Relaxed crystal structures

HfI3 (P63/mcm), relaxed in r2SCAN+D4:
{"group": "P6_3/mcm", "cell": {"a": 7.425, "c": 6.444}, "sites": [["Hf", "2b", 0, 0, 0], ["I", "6g", 0.3229, 0, 0.25]]}

ZrI3 (P63/mcm), relaxed in r2SCAN+D4:
{"group": "P6_3/mcm", "cell": {"a": 7.437, "c": 6.547}, "sites": [["Zr", "2b", 0, 0, 0], ["I", "6g", 0.3243, 0, 0.25]]}

LiI3 (P-62m), relaxed in r2SCAN+D4:
{"group": "P-62m", "cell": {"a": 7.649, "c": 3.078}, "sites": [["Li", "1a", 0, 0, 0], ["I", "3g", 0.3281, 0, 0.5]]}

LiI3 (P-62c), relaxed in r2SCAN+D4:
{"group": "P-62c", "cell": {"a": 7.548, "c": 6.17}, "sites": [["Li", "2c", "1/3", "2/3", 0.25], ["I", "6g", 0.3302, 0, 0]]}

I (Immm), no spin, relaxed in r2SCAN+D4:
{"group": "Immm", "cell": {"a": 2.939, "b": 3.808, "c": 7.475}, "sites": [["I", "2a", 0, 0, 0]]}

CuI3 (R-3m), relaxed in r2SCAN+D4:
{"group": "R-3m", "cell": {"a": 4.242, "c": 58.683}, "sites": [["Cu", "6c", 0, 0, 0.1795], ["I", "6c", 0, 0, 0.1353], ["I", "6c", 0, 0, 0.0753], ["I", "6c", 0, 0, 0.0295]]}

CuI (P-3m1), no spin, relaxed in r2SCAN+D4:
{"group": "P-3m1", "cell": {"a": 4.11, "c": 7.257}, "sites": [["Cu", "2d", "1/3", "2/3", 0.5932], ["I", "2d", "1/3", "2/3", 0.2378]]}

I (I4/mmm), no spin, relaxed in r2SCAN+D4:
{"group": "I4/mmm", "cell": {"a": 3.214, "c": 7.581}, "sites": [["I", "2a", 0, 0, 0]]}

NbI3 (P63/mcm), relaxed in r2SCAN+D4:
{"group": "P6_3/mcm", "cell": {"a": 7.315, "c": 6.494}, "sites": [["Nb", "2b", 0, 0, 0], ["I", "6g", 0.3201, 0, 0.25]]}

HgI3 (Pmmn), relaxed in r2SCAN+D4:
{"group": "Pmmn", "origin": 2, "cell": {"a": 4.474, "b": 4.52, "c": 17.062}, "sites": [["Hg", "2a", 0.25, 0.25, 0.3197], ["I", "2a", 0.25, 0.25, 0.0007], ["I", "2b", 0.25, 0.75, 0.7823], ["I", "2b", 0.25, 0.75, 0.42]]}

CdI3 (Pmmn), relaxed in r2SCAN+rVV10:
{"group": "Pmmn", "origin": 2, "cell": {"a": 4.453, "b": 4.501, "c": 16.883}, "sites": [["Cd", "2a", 0.25, 0.25, 0.1814], ["I", "2a", 0.25, 0.25, 0.4993], ["I", "2b", 0.25, 0.75, 0.0813], ["I", "2b", 0.25, 0.75, 0.7168]]}

LiI3 (P-62m), no spin, relaxed in r2SCAN+D4:
{"group": "P-62m", "cell": {"a": 7.625, "c": 3.087}, "sites": [["Li", "1b", 0, 0, 0.5], ["I", "3f", 0.3283, 0, 0]]}
